Relaxed structures from a DFT study of these cases:
- a Ga dangling bond (backed by three N) with Si in place of the Ga near the interface of Si3N4 on the polar faces of GaN
- a Ga dangling bond (backed by three N) near the interface of Si3N4 on the polar faces of GaN

They can include metastable forms and reference structures, such as a clean host or a free molecule. Learned potentials proposed many of the starting structures, and made any amorphous part.

A periodic cell (Ga74H20N146Si51), relaxed in HSE06:
291
Lattice="11.4786 0 0 -0.4415 11.4701 0 -0.2932 -0.2245 23.9293" pbc="T T T"
H 7.268 10.298 0.024
N 10.164 1.232 0.447
N 0.033 6.631 0.538
N 9.186 4.406 0.683
N 6.999 1.967 0.817
N 3.842 2.716 0.833
N 0.765 3.568 0.832
N 6.135 4.982 0.758
N 2.171 8.859 0.838
N 10.543 9.638 0.794
N 4.308 11.089 0.775
N 1.69 0.434 0.865
N 3.06 5.78 0.886
N 8.311 7.36 0.931
N 5.271 8.081 0.902
N 7.425 10.403 1.013
Ga 8.745 2.501 1.254
Ga 9.238 10.975 1.325
Ga 6.535 0.271 1.446
Ga 0.407 1.685 1.36
Ga 5.695 3.175 1.406
Ga 10.955 4.877 1.413
Ga 4.759 6.263 1.416
Ga 1.783 7.032 1.367
Ga 10.14 7.842 1.354
Ga 0.846 10.184 1.397
Ga 3.382 0.904 1.452
Ga 2.586 4.085 1.463
Ga 7.849 5.563 1.455
Ga 3.922 9.34 1.495
Ga 7.005 8.617 1.566
N 0.361 1.748 3.339
N 8.805 2.509 3.274
N 10.974 4.837 3.337
N 10.113 7.851 3.318
N 9.228 10.942 3.306
N 6.542 0.199 3.402
N 3.484 0.952 3.405
N 5.662 3.266 3.369
N 2.575 4.005 3.408
N 7.882 5.554 3.379
N 4.823 6.32 3.389
N 1.697 7.095 3.357
N 3.916 9.367 3.415
N 0.822 10.125 3.369
N 7.01 8.617 3.47
Ga 1.688 0.456 3.982
Ga 10.1 1.242 3.997
Ga 7.019 2 3.956
Ga 3.909 2.74 4.024
Ga 0.809 3.514 4
Ga 9.218 4.273 3.983
Ga 6.11 5.034 4.023
Ga 3.031 5.81 3.981
Ga -0.045 6.605 4.02
Ga 8.359 7.338 4.02
Ga 2.129 8.866 4.028
Ga 10.539 9.65 3.983
Ga 7.464 10.432 4.012
Ga 5.236 8.087 4.061
Ga 4.353 11.16 4.054
N 7.017 1.993 5.933
N 9.224 4.281 5.937
N 10.54 9.653 5.945
N 1.695 0.462 5.956
N 10.105 1.23 5.962
N 3.913 2.752 5.974
N 0.819 3.516 5.959
N 6.124 5.038 5.967
N 3.03 5.811 5.951
N -0.057 6.588 5.968
N 8.353 7.349 5.963
N 5.234 8.102 5.997
N 2.14 8.882 5.979
N 7.464 10.42 5.965
N 4.355 11.163 5.997
Ga 6.569 0.215 6.601
Ga 3.455 0.971 6.601
Ga 0.393 1.735 6.628
Ga 8.773 2.498 6.588
Ga 5.682 3.248 6.594
Ga 2.588 4.028 6.601
Ga 10.989 4.794 6.594
Ga 7.893 5.559 6.568
Ga 4.792 6.307 6.603
Ga 1.722 7.091 6.599
Ga 10.113 7.884 6.608
Ga 7.013 8.63 6.579
Ga 3.905 9.379 6.618
Ga 0.821 10.161 6.629
Ga 9.227 10.917 6.614
N 3.459 0.975 8.546
N 8.774 2.502 8.543
N 11.004 4.798 8.547
N 7.889 5.572 8.507
N 1.73 7.096 8.543
N 7.006 8.633 8.523
N 6.556 0.202 8.567
N 0.412 1.73 8.608
N 5.674 3.241 8.551
N 2.593 4.019 8.565
N 4.798 6.301 8.552
N 10.122 7.916 8.56
N 3.904 9.374 8.563
N 0.836 10.165 8.609
N 9.228 10.916 8.575
Ga 9.216 4.308 9.13
Ga -0.043 6.609 9.145
Ga 8.345 7.363 9.127
Ga 5.243 8.097 9.148
Ga 10.106 1.233 9.199
Ga 7.007 1.987 9.192
Ga 3.905 2.736 9.213
Ga 0.845 3.521 9.243
Ga 6.134 5.024 9.159
Ga 3.025 5.803 9.202
Ga 2.148 8.867 9.233
Ga 7.456 10.403 9.186
Ga 4.319 11.166 9.171
Ga 1.75 0.459 9.294
Ga 10.563 9.693 9.294
N 8.353 7.388 11.042
N 10.105 1.247 11.139
N 9.208 4.347 11.053
N 6.132 4.98 11.108
N 3.017 5.782 11.148
N -0.048 6.643 11.064
N 5.243 8.08 11.087
N 7.435 10.404 11.15
N 4.211 11.195 11.124
N 7.012 1.966 11.159
N 3.885 2.631 11.189
N 0.839 3.533 11.239
N 2.163 8.838 11.19
N 1.889 0.48 11.307
N 10.587 9.772 11.331
Ga 6.479 0.165 11.705
Ga 8.799 2.568 11.697
Ga 10.968 4.876 11.658
Ga 7.873 5.625 11.715
Ga 4.801 6.265 11.709
Ga 10.107 7.914 11.739
Ga 7.005 8.598 11.713
Ga 5.67 3.206 11.791
Ga 1.689 7.049 11.824
Ga 3.934 9.322 11.774
Ga 0.404 1.716 11.856
Ga 2.61 4.028 11.932
Ga 9.135 11.015 11.877
Si 3.563 0.979 11.971
Ga 0.974 10.127 12.033
H 0.242 1.486 13.389
N 6.092 -0.107 13.513
N 8.952 2.951 13.546
N 10.795 5.198 13.589
N 8.084 5.773 13.627
N 5.004 6.103 13.602
N 9.993 7.815 13.632
N 6.98 8.271 13.596
N 1.396 7.129 13.742
N 5.557 3.146 13.835
N 2.936 4.281 13.797
N 4.049 8.682 13.751
N 9.016 -0.007 13.93
H -0.022 4.531 14.015
N 1.554 9.808 13.971
H 6.522 3.357 14.106
Si 9.151 4.57 14.076
H 4.257 9.613 14.141
Si 8.397 7.411 14.15
Si 5.488 7.607 14.195
Si 4.545 4.642 14.347
Si -0.223 6.833 14.266
Si 5.474 1.258 14.453
H 0.441 2.64 14.464
Si 2.376 8.335 14.488
H 9.311 10.972 14.483
Si 6.94 11.166 14.605
Si 8.795 1.711 14.7
N 7.191 1.361 15.197
N 0.539 3.386 15.154
Si 2.164 3.897 15.266
Si 0.879 10.592 15.26
N 1.489 0.799 15.509
N 9.194 4.323 15.741
N 10.655 10.632 15.683
N 3.35 2.723 15.831
N 4.612 0.419 15.86
N 10.066 1.827 15.904
N 5.685 7.641 15.905
N 8.461 7.849 15.857
N 6.581 10.168 15.922
N -0.397 6.778 16.014
N 4.691 4.813 16.078
Si 10.596 3.447 16.167
N 2.795 8.034 16.174
Si -0.131 0.794 16.279
Si 2.999 1.161 16.263
H 9.038 5.109 16.355
N 1.94 5.24 16.401
Si 7.029 8.583 16.435
Si 9.799 7.576 16.898
Si 4.369 7.92 16.902
N 1.278 10.023 16.896
Si 5.254 10.859 16.896
H 6.368 1.998 17.017
Si 4.519 3.316 16.961
Si 3.439 5.377 17.198
Si 0.483 5.738 17.151
Si -0.373 10.192 17.302
N 4.238 9.568 17.523
N 11.055 4.202 17.608
Si 2.504 9.159 17.595
N 5.664 2.315 17.688
H 6.804 6.047 17.843
N 2.585 1.341 17.917
N 10.297 8.905 17.94
N -0.16 0.309 18.002
N 9.395 6.425 18.089
N 4.058 6.683 18.095
N 7.079 8.759 18.149
N 6.834 0.108 18.16
N 3.497 3.984 18.192
H 2.038 0.602 18.328
N 0.597 6.736 18.584
H 8.726 2.138 18.692
Si 7.924 5.987 18.796
Si 2.67 2.713 18.93
Si 7.358 10.353 18.869
Si 10.056 3.882 19.048
Si 5.893 1.265 19.134
N 9.642 2.202 19.125
N 8.351 4.422 19.336
N 2.104 8.838 19.329
Si 10.356 0.678 19.421
Si 10.563 6.505 19.373
N 8.968 10.665 19.498
Si 10.1 9.29 19.638
Si 6.497 8.117 19.713
Si 4.272 6.269 19.817
N 4.974 -0.076 19.949
Si 1.599 7.256 19.93
N 1.299 3.021 19.961
N 3.81 2.282 20.117
N 10.927 4.969 20.073
N 5.423 4.897 20.172
N 7.494 6.853 20.247
N 6.39 2.474 20.343
N 2.56 5.851 20.264
N 9.892 7.766 20.318
N 4.89 7.917 20.262
N 6.634 9.747 20.311
Si 7.106 4.037 20.43
N 2.136 0.311 20.502
Si 1.123 4.649 20.606
N -0.031 9.883 20.583
Si 1.715 10.055 20.571
Si 4.891 3.356 20.747
Si 3.771 0.721 20.796
Si 4.779 9.734 20.794
Si 1.13 1.595 21.049
N 10.988 0.928 21.137
H -0.387 10.697 21.099
N 0.693 7.355 21.544
Si 8.687 7.365 21.467
H 0.148 8.214 21.493
N 3.138 9.881 21.664
Si 7.259 10.085 21.909
N 8.37 0.271 22.156
N 7.363 4.289 22.169
N 0.771 4.823 22.317
N 8.194 8.734 22.32
N 4.519 3.623 22.408
N 9.542 6.019 22.361
N 5.529 10.14 22.396
H 7.569 0.812 22.495
N 4.072 0.93 22.472
Si 9.808 1.25 22.504
N 1.674 2.296 22.534
N 10.121 3.025 22.526
H 5.493 6.109 22.558
Si -0.169 6.228 22.639
Si 8.969 4.389 22.834
Si 5.787 4.712 22.934
Si 3.427 2.399 23.04
Si 0.379 3.347 23.039
Si 4.053 10.821 22.951
H 1.933 8.637 23.748
H 10.181 9.399 23.705
H 5.02 7.911 23.814
H 7.968 7.297 23.852
